Relaxed structures from a DFT study of the gas-phase reaction Ru(C2H5)Cp(CO)2 + cyclo[OSiH2OSiH2] → Ru(OSiH2OSiH2CH2CH3)Cp(CO)2; second reactant: a molecular model of a siloxane ring of two Si, surface modeled: silica

They can include metastable forms and fragments. Learned potentials proposed many of the starting structures.

A free molecule (9 C, 14 H, 4 O, 1 Ru and 2 Si atoms, singlet), relaxed in ωB97X-D3(BJ):
30
pbc="F F F"
Ru -0.432 -1.019 -1.327
C 2.514 2.151 0.589
H 2.732 1.093 0.377
H 2.885 2.739 -0.265
H 3.097 2.449 1.476
C 1.011 2.362 0.81
H 0.78 3.437 0.923
H 0.443 2.016 -0.07
Si 0.328 1.515 2.325
H 0.969 2.081 3.544
H -1.14 1.782 2.407
O 0.536 -0.107 2.324
Si 1.273 -1.286 1.428
H 2.681 -1.384 1.897
H 0.534 -2.533 1.79
O 1.256 -0.985 -0.141
C -2.103 -2.164 -0.38
H -2.03 -3.189 -0.022
C -2.465 -1.739 -1.711
H -2.715 -2.391 -2.547
C -2.468 -0.317 -1.733
H -2.723 0.306 -2.59
C -2.111 0.153 -0.417
H -2.055 1.189 -0.089
C -1.905 -0.992 0.4
H -1.585 -0.968 1.441
C 0.431 -2.405 -2.279
O 0.914 -3.262 -2.855
C 0.432 0.32 -2.345
O 0.917 1.149 -2.96
